Relaxed structures from a DFT study of these cases:
- the reaction RuCp2 → C10H9Ru* + H* (by C-H scission; RuCp2 = bis(cyclopentadienyl)ruthenium) at a full inhibitor layer of ethanol (bound by EtOH → C2H5O* + ½ H2; 5.7 per nm²) on bare Ru(0001)
- the reaction [C2H5O]* + RuCp2 → C5H5* + [C2H5O]Ru(C5H5) (RuCp2 = bis(cyclopentadienyl)ruthenium) at a full inhibitor layer of ethanol (bound by EtOH → C2H5O* + ½ H2; 5.7 per nm²) on bare Ru(0001)
- bis(cyclopentadienyl)ruthenium adsorbed on a full inhibitor layer of ethanol (bound by EtOH → C2H5O* + ½ H2; 5.7 per nm²), less one molecule per cell, on bare Ru(0001)
- the reaction RuCp2 → C10H9Ru* + H* (by C-H scission; RuCp2 = bis(cyclopentadienyl)ruthenium) at a full inhibitor layer of ethanol (bound by EtOH → C2H5O* + ½ H2; 5.7 per nm²), less one molecule per cell, on bare Ru(0001)
- the reaction [C2H5O]* + RuCp2 → C5H5* + [C2H5O]Ru(C5H5) (RuCp2 = bis(cyclopentadienyl)ruthenium) at a full inhibitor layer of ethanol (bound by EtOH → C2H5O* + ½ H2; 5.7 per nm²), less one molecule per cell, on bare Ru(0001)

They can include metastable forms and reference structures, such as a clean host or a free molecule. Learned potentials proposed many of the starting structures, and made any amorphous part.

A slab (C28H55O9Ru101), relaxed in r2SCAN+rVV10 with the first 50 atoms held:
193
Lattice="13.485 0 0 -6.7425 11.6784 0 0 0 30" pbc="T T F"
Ru 0 1.557 6
Ru 2.697 1.557 6
Ru 5.394 1.557 6
Ru 8.091 1.557 6
Ru 10.788 1.557 6
Ru -1.349 3.893 6
Ru 1.348 3.893 6
Ru 4.045 3.893 6
Ru 6.742 3.893 6
Ru 9.439 3.893 6
Ru -2.697 6.229 6
Ru 0 6.229 6
Ru 2.697 6.229 6
Ru 5.394 6.229 6
Ru 8.091 6.229 6
Ru -4.046 8.564 6
Ru -1.349 8.564 6
Ru 1.348 8.564 6
Ru 4.045 8.564 6
Ru 6.742 8.564 6
Ru -5.394 10.9 6
Ru -2.697 10.9 6
Ru 0 10.9 6
Ru 2.697 10.9 6
Ru 5.394 10.9 6
Ru 1.348 0.779 8.126
Ru 4.045 0.779 8.126
Ru 6.742 0.779 8.126
Ru 9.439 0.779 8.126
Ru 12.136 0.779 8.126
Ru 0 3.114 8.126
Ru 2.697 3.114 8.126
Ru 5.394 3.114 8.126
Ru 8.091 3.114 8.126
Ru 10.788 3.114 8.126
Ru -1.349 5.45 8.126
Ru 1.348 5.45 8.126
Ru 4.045 5.45 8.126
Ru 6.742 5.45 8.126
Ru 9.439 5.45 8.126
Ru -2.697 7.786 8.126
Ru 0 7.786 8.126
Ru 2.697 7.786 8.126
Ru 5.394 7.786 8.126
Ru 8.091 7.786 8.126
Ru -4.046 10.121 8.126
Ru -1.349 10.121 8.126
Ru 1.348 10.121 8.126
Ru 4.045 10.121 8.126
Ru 6.742 10.121 8.126
Ru 0.016 1.546 10.239
Ru 10.775 1.542 10.249
Ru -1.353 3.906 10.243
Ru 6.734 3.884 10.24
Ru 0.004 6.227 10.223
Ru 8.099 6.245 10.243
Ru 6.737 8.558 10.226
Ru -2.695 10.892 10.233
Ru 2.691 1.559 10.27
Ru 5.39 1.564 10.25
Ru 8.106 1.558 10.288
Ru 1.36 3.896 10.267
Ru 4.047 3.896 10.25
Ru 9.445 3.891 10.253
Ru -2.695 6.233 10.277
Ru 2.701 6.226 10.269
Ru 5.379 6.234 10.28
Ru -4.035 8.552 10.267
Ru -1.346 8.561 10.271
Ru 1.344 8.57 10.262
Ru 4.045 8.564 10.251
Ru -5.395 10.915 10.264
Ru 0.01 10.888 10.257
Ru 2.702 10.91 10.255
Ru 5.393 10.901 10.27
Ru 4.078 0.708 12.281
Ru 6.744 0.772 12.269
Ru 12.152 0.814 12.296
Ru -0.045 3.085 12.271
Ru 2.698 3.121 12.325
Ru 5.377 3.114 12.3
Ru 10.843 3.106 12.292
Ru 8.103 3.169 12.29
Ru 6.792 5.441 12.265
Ru 9.411 5.435 12.293
Ru -1.321 5.466 12.297
Ru 1.3 5.484 12.289
Ru 4.033 5.453 12.337
Ru 0.007 7.778 12.312
Ru 2.715 7.788 12.284
Ru 5.394 7.807 12.317
Ru 8.047 7.812 12.301
Ru -4.045 10.113 12.265
Ru 1.348 10.097 12.295
Ru 4.024 10.127 12.331
Ru 6.744 10.075 12.288
Ru -1.344 10.171 12.309
Ru 1.364 0.756 12.358
Ru 9.412 0.795 12.382
Ru -2.711 7.792 12.368
O -1.274 2.344 13.874
O 8.102 4.716 13.896
O -0.042 6.208 13.864
O 6.641 8.567 13.9
O -1.629 11.464 13.976
O 1.5 0.82 14.349
O 4.01 10.108 14.317
O 9.287 0.908 14.369
O -2.609 7.719 14.367
H 1.945 10.11 14.509
H 7.798 2.306 14.573
C 3.609 2.642 14.635
C 4.969 3.142 14.639
C 4.908 4.594 14.592
H 2.735 8.514 14.595
H 7.261 0.624 14.671
C 2.708 3.775 14.657
C 3.509 4.992 14.653
H 5.75 5.253 14.697
H 3.274 1.624 14.765
H 5.853 2.543 14.796
H 1.644 3.719 14.823
H 3.131 5.991 14.807
H -5.301 10.511 14.846
H 8.918 7.281 14.85
C 2.878 9.592 14.888
H 6.649 11.347 14.949
C 8.091 1.307 14.954
H -4.13 8.973 14.965
H 9.968 3.385 15.146
H 10.4 5.1 15.146
C -3.741 7.955 15.143
H -2.038 9.788 15.095
C -2.2 10.869 15.146
H -3.279 11.053 15.127
C -5.76 11.47 15.136
C -0.969 2.507 15.263
C 8.309 4.717 15.303
C -0.191 6.151 15.284
C 6.437 8.7 15.311
H 0.108 2.352 15.375
H 4.79 7.332 15.402
H -1.208 3.543 15.525
H -1.261 6.131 15.496
H 0.058 8.263 15.506
H 5.83 9.592 15.468
C 9.74 4.352 15.597
H 0.264 5.216 15.634
H 8.081 5.715 15.691
H 7.608 4.01 15.767
H 1.53 7.328 15.839
H 7.414 8.84 15.781
H 11.982 0.512 15.902
H 6.348 6.614 15.867
C 5.738 7.514 15.915
H 10.68 1.658 15.985
C 0.445 7.342 15.951
C 11.746 1.548 16.14
C 2.926 9.725 16.404
C -1.592 11.428 16.412
H 5.03 0.835 16.466
C 8.148 1.38 16.475
Ru 3.974 3.869 16.461
H -0.53 11.187 16.471
C 1.251 0.046 16.611
C -3.426 7.794 16.623
H 3.239 10.741 16.646
H 9.93 4.301 16.673
H 2.325 0.066 16.807
H 8.903 2.089 16.812
H -3.115 6.773 16.85
H 3.653 9.031 16.827
H 8.367 0.407 16.915
H 0.833 1.003 16.925
H 7.179 1.714 16.852
H -2.615 8.466 16.913
H 1.952 9.53 16.857
H 0.211 7.342 17.02
H 5.531 7.713 16.97
H 11.988 1.738 17.19
H -4.303 8.029 17.233
H -5.94 10.938 17.224
H -2.088 10.987 17.282
H 3.375 6.17 18.119
C 2.735 4.027 18.231
H 1.658 4.093 18.2
C 4.975 4.603 18.241
C 3.645 5.127 18.192
H 5.887 5.181 18.227
H 3.105 1.818 18.344
C 3.502 2.82 18.306
C 4.883 3.178 18.318
H 5.713 2.492 18.375

A slab (C28H55O9Ru101), relaxed in r2SCAN+rVV10 with the first 50 atoms held:
193
Lattice="13.485 0 0 -6.7425 11.6784 0 0 0 30" pbc="T T F"
Ru 0 1.557 6
Ru 2.697 1.557 6
Ru 5.394 1.557 6
Ru 8.091 1.557 6
Ru 10.788 1.557 6
Ru -1.349 3.893 6
Ru 1.348 3.893 6
Ru 4.045 3.893 6
Ru 6.742 3.893 6
Ru 9.439 3.893 6
Ru -2.697 6.229 6
Ru 0 6.229 6
Ru 2.697 6.229 6
Ru 5.394 6.229 6
Ru 8.091 6.229 6
Ru -4.046 8.564 6
Ru -1.349 8.564 6
Ru 1.348 8.564 6
Ru 4.045 8.564 6
Ru 6.742 8.564 6
Ru -5.394 10.9 6
Ru -2.697 10.9 6
Ru 0 10.9 6
Ru 2.697 10.9 6
Ru 5.394 10.9 6
Ru 1.348 0.779 8.126
Ru 4.045 0.779 8.126
Ru 6.742 0.779 8.126
Ru 9.439 0.779 8.126
Ru 12.136 0.779 8.126
Ru 0 3.114 8.126
Ru 2.697 3.114 8.126
Ru 5.394 3.114 8.126
Ru 8.091 3.114 8.126
Ru 10.788 3.114 8.126
Ru -1.349 5.45 8.126
Ru 1.348 5.45 8.126
Ru 4.045 5.45 8.126
Ru 6.742 5.45 8.126
Ru 9.439 5.45 8.126
Ru -2.697 7.786 8.126
Ru 0 7.786 8.126
Ru 2.697 7.786 8.126
Ru 5.394 7.786 8.126
Ru 8.091 7.786 8.126
Ru -4.046 10.121 8.126
Ru -1.349 10.121 8.126
Ru 1.348 10.121 8.126
Ru 4.045 10.121 8.126
Ru 6.742 10.121 8.126
Ru 0.023 1.558 10.235
Ru 10.781 1.56 10.244
Ru -1.356 3.904 10.241
Ru 6.734 3.873 10.244
Ru 0.004 6.226 10.225
Ru 8.104 6.241 10.232
Ru -5.393 10.906 10.231
Ru -2.696 10.892 10.247
Ru -0.001 10.886 10.232
Ru 2.718 10.891 10.245
Ru 2.698 1.57 10.273
Ru 5.388 1.56 10.252
Ru 8.101 1.564 10.255
Ru 1.361 3.896 10.269
Ru 4.042 3.897 10.254
Ru 9.444 3.89 10.255
Ru -2.7 6.233 10.285
Ru 2.702 6.231 10.267
Ru 5.378 6.237 10.266
Ru -4.036 8.549 10.283
Ru -1.345 8.561 10.281
Ru 1.348 8.562 10.268
Ru 4.049 8.568 10.271
Ru 6.732 8.564 10.252
Ru 5.381 10.89 10.274
Ru 6.788 5.415 12.234
Ru 1.358 0.725 12.304
Ru 4.089 0.702 12.301
Ru 6.789 0.779 12.265
Ru 9.407 0.761 12.3
Ru 12.12 0.822 12.271
Ru -0.038 3.085 12.283
Ru 2.686 3.109 12.34
Ru 5.374 3.108 12.294
Ru 8.11 3.148 12.307
Ru 10.836 3.098 12.307
Ru 9.415 5.424 12.305
Ru -1.322 5.468 12.296
Ru 1.305 5.484 12.287
Ru 4.028 5.452 12.344
Ru 0.013 7.771 12.314
Ru 2.711 7.803 12.291
Ru 5.455 7.773 12.336
Ru 8.023 7.786 12.327
Ru -4.074 10.116 12.27
Ru 1.353 10.144 12.286
Ru -1.359 10.177 12.314
Ru 6.786 10.174 12.287
Ru -2.706 7.78 12.385
Ru 4.049 10.106 12.385
O 1.371 11.655 13.826
O -1.313 2.436 13.891
O 8.066 4.642 13.869
O -0.039 6.196 13.871
O -5.678 11.104 13.974
O -1.678 11.443 14.026
O 6.68 7.495 14.074
O -2.553 7.716 14.378
O 4.038 10.158 14.398
C 3.646 2.77 14.614
C 4.935 3.44 14.615
C 4.698 4.877 14.607
H 3.496 1.71 14.731
H 5.897 2.951 14.696
C 2.613 3.784 14.683
C 3.261 5.087 14.667
H 5.45 5.645 14.724
H 2.299 9.129 14.819
H 0.015 0.906 14.895
H 1.563 3.606 14.854
H 2.766 6.027 14.85
H 3.777 8.159 14.853
H -4.097 8.913 15.029
H 5.77 9.102 14.987
H -3.422 10.854 14.954
H 9.053 7.197 15.053
C 3.365 9.161 15.109
H -2.041 9.773 15.146
C -2.34 10.823 15.128
C -6.362 11.59 15.134
C 8.17 0.011 15.243
H 8.163 2.14 15.2
C -3.638 7.935 15.232
C 6.598 8.415 15.168
H 7.51 9.013 15.194
C -1.362 2.72 15.286
C 7.976 4.818 15.275
C -0.187 6.137 15.289
H 6.248 10.959 15.31
H -1.697 3.753 15.41
H 10.057 5.284 15.428
H 7.575 5.817 15.432
H 10.232 1.762 15.47
H -1.255 6.054 15.501
H -0.092 8.259 15.516
H 2.467 11.521 15.522
H 6.597 1.416 15.607
H 0.321 5.233 15.65
H 0.822 10.857 15.625
H -0.345 2.654 15.699
H 7.257 4.101 15.689
C 7.671 1.337 15.755
H 1.453 7.439 15.814
H 11.567 0.728 15.928
H 9.648 3.624 15.884
C 9.319 4.657 15.935
C 11.195 1.751 15.98
C 0.374 7.371 15.951
H 2.089 0.668 16.231
C -5.484 11.649 16.364
H 4.537 0.87 16.453
Ru 3.916 3.968 16.465
H 5.519 7.092 16.518
C 6.414 7.721 16.507
C -2.015 11.473 16.461
C 3.484 9.37 16.617
H -5.076 10.668 16.619
C -3.199 7.887 16.69
H -0.974 11.309 16.742
H 7.894 1.458 16.82
H 7.276 7.11 16.777
H -2.424 8.628 16.889
H 4.518 9.586 16.883
H 11.046 2.032 17.026
H 9.265 4.952 16.988
H -2.795 6.907 16.95
H 0.164 7.351 17.025
H 2.868 10.2 16.964
H 0.658 0.32 17.211
H 3.172 8.471 17.155
H -2.644 11.028 17.237
H -4.047 8.092 17.35
H 6.301 8.478 17.288
H 5.681 2.444 18.202
C 4.879 3.165 18.237
C 5.025 4.587 18.221
H 5.956 5.132 18.182
H 3.05 1.875 18.3
C 3.484 2.863 18.284
C 2.763 4.099 18.305
H 1.69 4.208 18.339
C 3.715 5.162 18.262
H 3.487 6.218 18.256

A slab (C18H45O9Ru100), relaxed in r2SCAN+rVV10 with the first 50 atoms held:
172
Lattice="13.485 0 0 -6.7425 11.6784 0 0 0 25" pbc="T T F"
Ru 0 1.557 6
Ru 2.697 1.557 6
Ru 5.394 1.557 6
Ru 8.091 1.557 6
Ru 10.788 1.557 6
Ru -1.349 3.893 6
Ru 1.348 3.893 6
Ru 4.045 3.893 6
Ru 6.742 3.893 6
Ru 9.439 3.893 6
Ru -2.697 6.229 6
Ru 0 6.229 6
Ru 2.697 6.229 6
Ru 5.394 6.229 6
Ru 8.091 6.229 6
Ru -4.046 8.564 6
Ru -1.349 8.564 6
Ru 1.348 8.564 6
Ru 4.045 8.564 6
Ru 6.742 8.564 6
Ru -5.394 10.9 6
Ru -2.697 10.9 6
Ru 0 10.9 6
Ru 2.697 10.9 6
Ru 5.394 10.9 6
Ru 1.348 0.779 8.126
Ru 4.045 0.779 8.126
Ru 6.742 0.779 8.126
Ru 9.439 0.779 8.126
Ru 12.136 0.779 8.126
Ru 0 3.114 8.126
Ru 2.697 3.114 8.126
Ru 5.394 3.114 8.126
Ru 8.091 3.114 8.126
Ru 10.788 3.114 8.126
Ru -1.349 5.45 8.126
Ru 1.348 5.45 8.126
Ru 4.045 5.45 8.126
Ru 6.742 5.45 8.126
Ru 9.439 5.45 8.126
Ru -2.697 7.786 8.126
Ru 0 7.786 8.126
Ru 2.697 7.786 8.126
Ru 5.394 7.786 8.126
Ru 8.091 7.786 8.126
Ru -4.046 10.121 8.126
Ru -1.349 10.121 8.126
Ru 1.348 10.121 8.126
Ru 4.045 10.121 8.126
Ru 6.742 10.121 8.126
Ru 0.024 1.561 10.243
Ru 5.383 1.565 10.249
Ru 10.779 1.561 10.243
Ru -1.353 3.905 10.238
Ru 6.732 3.877 10.247
Ru 9.442 3.895 10.249
Ru 0.006 6.224 10.222
Ru 8.101 6.241 10.231
Ru 6.732 8.56 10.247
Ru -5.391 10.908 10.231
Ru -2.699 10.898 10.246
Ru -0.005 10.884 10.229
Ru 2.716 10.889 10.243
Ru 2.698 1.574 10.263
Ru 8.1 1.564 10.253
Ru 1.366 3.901 10.274
Ru 4.049 3.892 10.259
Ru -2.7 6.234 10.281
Ru 2.699 6.226 10.273
Ru 5.378 6.234 10.259
Ru -4.035 8.551 10.28
Ru -1.344 8.56 10.277
Ru 1.349 8.556 10.271
Ru 4.05 8.568 10.274
Ru 5.381 10.889 10.273
Ru 1.37 0.745 12.316
Ru 4.1 0.757 12.341
Ru 6.781 0.784 12.258
Ru 9.401 0.764 12.297
Ru 12.117 0.827 12.271
Ru -0.017 3.089 12.301
Ru 2.712 3.116 12.313
Ru 5.346 3.118 12.299
Ru 10.84 3.101 12.3
Ru 8.101 3.151 12.303
Ru 4.029 5.416 12.307
Ru 6.754 5.387 12.272
Ru 9.424 5.426 12.307
Ru -1.324 5.459 12.294
Ru 1.361 5.451 12.343
Ru 5.448 7.745 12.341
Ru 0.018 7.77 12.315
Ru 2.727 7.776 12.305
Ru 8.025 7.791 12.325
Ru -4.075 10.122 12.273
Ru 1.347 10.14 12.283
Ru -1.37 10.175 12.311
Ru 6.783 10.18 12.283
Ru -2.704 7.785 12.386
Ru 4.042 10.111 12.379
O 8.065 4.638 13.848
O -0.027 6.173 13.824
O 1.34 11.663 13.817
O -1.348 2.447 13.875
O 6.716 7.505 14.036
O -5.718 11.098 13.959
O -1.703 11.441 13.994
O -2.538 7.751 14.366
O 4.008 10.202 14.372
H -0.077 0.886 14.848
H 3.623 8.228 14.854
H 2.216 9.294 14.859
H -3.443 10.828 14.915
H 9.082 7.186 15.048
H -4.099 8.911 15.046
H 5.729 9.052 14.966
H 8.144 2.226 15.087
C 3.288 9.256 15.114
C -2.377 10.937 15.145
C -6.436 11.582 15.106
C 7.96 0.117 15.225
H 6.474 1.667 15.161
C 7.775 4.789 15.236
C -0.117 6.057 15.249
C -3.622 7.938 15.233
C 6.568 8.382 15.159
H 7.465 9 15.239
C -1.473 2.716 15.274
H 7.336 5.776 15.336
H -1.975 9.939 15.342
H 6.189 10.929 15.274
H 10.101 1.788 15.372
H -1.829 3.745 15.387
H 7.011 4.053 15.507
H 0.305 5.084 15.521
H -1.179 6.085 15.501
C 7.478 1.504 15.559
H 9.822 5.255 15.644
H 0.206 8.143 15.574
H 0.523 11.021 15.573
H -0.476 2.655 15.726
H 1.68 7.151 15.659
H 2.201 11.605 15.656
H 11.409 0.707 15.804
C 11.054 1.732 15.898
C 0.62 7.189 15.913
H 4.239 1.181 16.12
H 9.358 3.622 16.14
C 9.02 4.653 16.078
H 1.983 0.721 16.177
C 1.177 0.004 16.333
C 4.542 0.157 16.35
H 5.51 6.929 16.368
C 6.348 7.626 16.456
H 7.475 1.679 16.639
C 3.47 9.479 16.611
H -5.131 10.716 16.604
H 5.573 0.17 16.694
C -3.17 7.874 16.684
H 7.235 7.074 16.768
H 4.523 9.64 16.839
H -2.744 6.898 16.923
H -2.413 8.631 16.895
H 10.888 1.964 16.954
H 0.515 7.125 17
H 2.919 10.352 16.962
H 8.829 5.013 17.093
H 0.57 0.35 17.175
H 3.124 8.61 17.175
H -2.823 11.469 17.17
H 6.117 8.339 17.252
H -4.02 8.044 17.351

A slab (C18H45O9Ru100), relaxed in r2SCAN+rVV10 with the first 50 atoms held:
172
Lattice="13.485 0 0 -6.7425 11.6784 0 0 0 25" pbc="T T F"
Ru 0 1.557 6
Ru 2.697 1.557 6
Ru 5.394 1.557 6
Ru 8.091 1.557 6
Ru 10.788 1.557 6
Ru -1.349 3.893 6
Ru 1.348 3.893 6
Ru 4.045 3.893 6
Ru 6.742 3.893 6
Ru 9.439 3.893 6
Ru -2.697 6.229 6
Ru 0 6.229 6
Ru 2.697 6.229 6
Ru 5.394 6.229 6
Ru 8.091 6.229 6
Ru -4.046 8.564 6
Ru -1.349 8.564 6
Ru 1.348 8.564 6
Ru 4.045 8.564 6
Ru 6.742 8.564 6
Ru -5.394 10.9 6
Ru -2.697 10.9 6
Ru 0 10.9 6
Ru 2.697 10.9 6
Ru 5.394 10.9 6
Ru 1.348 0.779 8.126
Ru 4.045 0.779 8.126
Ru 6.742 0.779 8.126
Ru 9.439 0.779 8.126
Ru 12.136 0.779 8.126
Ru 0 3.114 8.126
Ru 2.697 3.114 8.126
Ru 5.394 3.114 8.126
Ru 8.091 3.114 8.126
Ru 10.788 3.114 8.126
Ru -1.349 5.45 8.126
Ru 1.348 5.45 8.126
Ru 4.045 5.45 8.126
Ru 6.742 5.45 8.126
Ru 9.439 5.45 8.126
Ru -2.697 7.786 8.126
Ru 0 7.786 8.126
Ru 2.697 7.786 8.126
Ru 5.394 7.786 8.126
Ru 8.091 7.786 8.126
Ru -4.046 10.121 8.126
Ru -1.349 10.121 8.126
Ru 1.348 10.121 8.126
Ru 4.045 10.121 8.126
Ru 6.742 10.121 8.126
Ru 0.011 1.548 10.239
Ru 10.779 1.544 10.249
Ru -1.349 3.903 10.24
Ru 6.73 3.878 10.241
Ru 0.005 6.224 10.221
Ru 8.097 6.245 10.24
Ru 6.74 8.557 10.226
Ru -2.688 10.897 10.214
Ru -0.004 10.898 10.245
Ru 2.707 10.897 10.245
Ru 2.693 1.552 10.266
Ru 5.385 1.567 10.263
Ru 8.092 1.569 10.25
Ru 1.362 3.895 10.269
Ru 4.05 3.897 10.263
Ru 9.443 3.888 10.251
Ru -2.693 6.225 10.265
Ru 2.699 6.221 10.272
Ru 5.376 6.227 10.27
Ru -4.043 8.554 10.275
Ru -1.341 8.562 10.265
Ru 1.348 8.564 10.275
Ru 4.045 8.565 10.264
Ru -5.397 10.911 10.281
Ru 5.395 10.896 10.275
Ru 4.072 0.771 12.314
Ru 6.786 0.812 12.305
Ru 9.366 0.762 12.3
Ru 12.139 0.813 12.297
Ru -0.035 3.086 12.284
Ru 2.734 3.13 12.303
Ru 5.349 3.113 12.304
Ru 10.832 3.087 12.296
Ru 8.092 3.173 12.305
Ru 1.351 5.445 12.336
Ru 4.038 5.438 12.315
Ru 6.749 5.407 12.293
Ru 9.408 5.424 12.282
Ru -1.32 5.453 12.293
Ru 0.009 7.765 12.315
Ru 2.726 7.771 12.305
Ru 5.384 7.774 12.312
Ru 8.043 7.808 12.301
Ru -3.998 10.138 12.287
Ru -1.354 10.126 12.291
Ru 1.327 10.114 12.278
Ru 6.734 10.085 12.3
Ru 1.36 0.778 12.363
Ru -2.72 7.755 12.35
Ru 4.014 10.132 12.357
O -0.016 6.188 13.824
O 6.646 8.544 13.846
O -2.605 10.877 13.836
O -1.307 2.341 13.863
O 8.121 4.688 13.875
O 8.033 0.33 13.95
O 1.545 0.897 14.33
O -2.678 7.6 14.339
O 3.995 10.224 14.35
H 3.037 8.432 14.721
H 8.845 7.195 14.811
H 2.014 9.866 14.814
H 8.833 1.934 14.94
H -4.188 8.884 14.896
H -5.152 10.604 14.919
C 3.031 9.498 15.047
H -0.235 10.454 15.042
H 10.118 3.479 15.061
C -3.813 7.867 15.103
H 6.766 11.379 15.055
C 8.265 1.029 15.175
H 10.4 5.213 15.179
H 6.234 6.351 15.236
H -1.264 9.018 15.224
C -2.339 10.867 15.247
C -5.64 11.557 15.185
H 6.326 1.964 15.26
C -1.023 2.384 15.269
C 8.337 4.639 15.284
C -0.059 6.059 15.251
H 4.697 7.198 15.261
C 6.417 8.498 15.26
H 0.045 2.183 15.365
H 11.555 0.44 15.498
H 0.066 4.997 15.478
H 5.813 9.372 15.507
H 4.509 0.231 15.559
H -1.218 3.405 15.611
C 9.795 4.389 15.568
H -1.052 6.393 15.565
H 2.012 6.543 15.56
H 0.906 7.931 15.632
C -1.108 10.046 15.556
H 7.695 3.857 15.695
H 8.023 5.591 15.72
C 5.717 7.218 15.651
H 8.903 0.387 15.79
H 7.386 8.587 15.758
H -3.214 10.452 15.75
C 7.002 1.405 15.915
C 1.027 6.879 15.894
C 11.63 1.386 16.042
H 10.621 1.753 16.217
H 6.482 0.535 16.302
C 1.406 0.217 16.636
H 9.976 4.28 16.642
C -3.53 7.721 16.593
C 3.25 9.578 16.552
H -0.911 10.047 16.634
H 5.682 7.119 16.74
H 2.47 0.412 16.774
H 7.262 2.038 16.768
H -3.195 6.712 16.832
H -2.755 8.419 16.912
H 4.18 9.095 16.851
H 3.296 10.622 16.869
H 0.865 1.106 16.961
H 12.088 1.192 17.015
H 0.973 6.78 16.981
H 2.428 9.094 17.082
H -4.433 7.927 17.174
H -5.628 11.063 17.284

A slab (C28H55O9Ru101), relaxed in r2SCAN+rVV10 with the first 50 atoms held:
193
Lattice="13.485 0 0 -6.7425 11.6784 0 0 0 30" pbc="T T F"
Ru 0 1.557 6
Ru 2.697 1.557 6
Ru 5.394 1.557 6
Ru 8.091 1.557 6
Ru 10.788 1.557 6
Ru -1.349 3.893 6
Ru 1.348 3.893 6
Ru 4.045 3.893 6
Ru 6.742 3.893 6
Ru 9.439 3.893 6
Ru -2.697 6.229 6
Ru 0 6.229 6
Ru 2.697 6.229 6
Ru 5.394 6.229 6
Ru 8.091 6.229 6
Ru -4.046 8.564 6
Ru -1.349 8.564 6
Ru 1.348 8.564 6
Ru 4.045 8.564 6
Ru 6.742 8.564 6
Ru -5.394 10.9 6
Ru -2.697 10.9 6
Ru 0 10.9 6
Ru 2.697 10.9 6
Ru 5.394 10.9 6
Ru 1.348 0.779 8.126
Ru 4.045 0.779 8.126
Ru 6.742 0.779 8.126
Ru 9.439 0.779 8.126
Ru 12.136 0.779 8.126
Ru 0 3.114 8.126
Ru 2.697 3.114 8.126
Ru 5.394 3.114 8.126
Ru 8.091 3.114 8.126
Ru 10.788 3.114 8.126
Ru -1.349 5.45 8.126
Ru 1.348 5.45 8.126
Ru 4.045 5.45 8.126
Ru 6.742 5.45 8.126
Ru 9.439 5.45 8.126
Ru -2.697 7.786 8.126
Ru 0 7.786 8.126
Ru 2.697 7.786 8.126
Ru 5.394 7.786 8.126
Ru 8.091 7.786 8.126
Ru -4.046 10.121 8.126
Ru -1.349 10.121 8.126
Ru 1.348 10.121 8.126
Ru 4.045 10.121 8.126
Ru 6.742 10.121 8.126
Ru 0.016 1.547 10.235
Ru -1.352 3.905 10.241
Ru 4.053 3.909 10.247
Ru 6.732 3.88 10.246
Ru 0 6.225 10.215
Ru 8.105 6.244 10.238
Ru 6.744 8.557 10.211
Ru -2.695 10.895 10.235
Ru 10.774 1.541 10.25
Ru 2.695 1.557 10.272
Ru 5.389 1.563 10.26
Ru 8.1 1.556 10.296
Ru 1.362 3.897 10.262
Ru 9.445 3.888 10.253
Ru -2.696 6.231 10.274
Ru 2.698 6.237 10.254
Ru 5.375 6.233 10.28
Ru -4.032 8.552 10.264
Ru -1.347 8.558 10.266
Ru 1.342 8.575 10.255
Ru 4.04 8.566 10.255
Ru -5.395 10.916 10.26
Ru 0.011 10.891 10.253
Ru 2.701 10.911 10.256
Ru 5.389 10.902 10.265
Ru 4.068 0.716 12.304
Ru 6.729 0.76 12.287
Ru 12.154 0.817 12.292
Ru -0.04 3.086 12.269
Ru 2.712 3.129 12.303
Ru 5.378 3.136 12.319
Ru 10.846 3.106 12.289
Ru 8.104 3.169 12.292
Ru 6.794 5.431 12.27
Ru 9.406 5.427 12.293
Ru -1.326 5.462 12.294
Ru 1.297 5.476 12.293
Ru 0.015 7.774 12.308
Ru 2.701 7.797 12.293
Ru 5.401 7.802 12.323
Ru 8.052 7.808 12.29
Ru -4.045 10.116 12.265
Ru 1.352 10.088 12.287
Ru 4.031 10.142 12.347
Ru 6.738 10.081 12.267
Ru -1.337 10.156 12.298
Ru 1.367 0.749 12.355
Ru 9.407 0.791 12.384
Ru 4.006 5.439 12.422
Ru -2.713 7.785 12.365
H 4.06 7.01 13.368
O -0.029 6.198 13.833
O 6.705 8.538 13.838
O -1.234 2.337 13.87
O 8.17 4.685 13.928
O -1.583 11.415 13.969
C 3.995 4.207 14.089
O 1.409 0.727 14.33
O 4.171 10.171 14.32
O 9.301 0.926 14.358
O -2.6 7.691 14.353
C 2.931 3.323 14.624
H 1.866 3.529 14.609
C 5.234 3.614 14.626
H 6.19 4.108 14.621
H -5.057 10.393 14.643
H 7.295 0.539 14.666
H 7.748 2.235 14.716
H 2.978 8.556 14.743
H 8.941 7.166 14.783
H 2.167 10.129 14.789
H 6.782 10.974 14.845
C 8.098 1.227 14.996
H -4.149 8.852 15.034
C 3.123 9.615 15.038
C -5.653 11.247 15.029
H 10.056 3.23 15.073
H 10.576 4.929 15.078
C -3.74 7.834 15.139
H -0.79 9.056 15.108
H -2.855 10.354 15.195
H 0.183 2.31 15.346
C -0.902 2.427 15.263
C 8.47 4.636 15.325
C -0.041 6.17 15.263
H 6.427 6.339 15.301
C 6.519 8.492 15.253
C -1.896 10.881 15.252
C 3.529 2.238 15.359
C 4.93 2.427 15.376
H 4.854 7.121 15.361
H 1.049 7.995 15.387
C 9.895 4.205 15.539
H 2.06 6.542 15.531
H 5.882 9.337 15.516
H -1.181 3.431 15.595
H 0.04 5.121 15.572
H -1.01 6.57 15.574
H 12.128 0.374 15.719
C 5.889 7.203 15.694
H 7.494 8.626 15.723
C -0.813 9.945 15.739
H 0.163 10.432 15.715
H 2.982 1.423 15.791
H 5.659 1.781 15.832
H 7.778 3.938 15.813
H 8.29 5.624 15.757
C 1.099 6.989 15.802
H 4.724 0.033 15.953
H 10.798 1.465 15.978
C 11.874 1.372 16.074
Ru 3.968 4.029 16.425
C 8.222 1.137 16.512
C 3.369 9.698 16.538
C -5.405 11.387 16.526
H 10.122 4.127 16.607
C -3.45 7.576 16.609
H 8.564 0.148 16.815
H -3.052 6.572 16.764
H 5.911 7.161 16.784
H 4.188 9.041 16.839
H -1.013 9.638 16.77
H 3.635 10.719 16.816
H -4.34 11.343 16.767
H 0.938 0.656 16.89
H 8.929 1.877 16.892
H 1.035 7.068 16.891
H 7.257 1.322 16.991
H -2.724 8.295 16.99
H 12.16 1.462 17.127
H 2.474 9.403 17.091
H -5.903 10.581 17.07
H -4.367 7.675 17.198
H 3.596 6.794 17.424
H 1.569 5.039 17.737
C 3.689 5.769 17.744
C 2.614 4.845 17.92
C 4.901 5.092 18.088
H 5.898 5.503 18.071
C 3.155 3.608 18.38
C 4.572 3.761 18.483
H 2.595 2.71 18.593
H 5.272 3.001 18.796
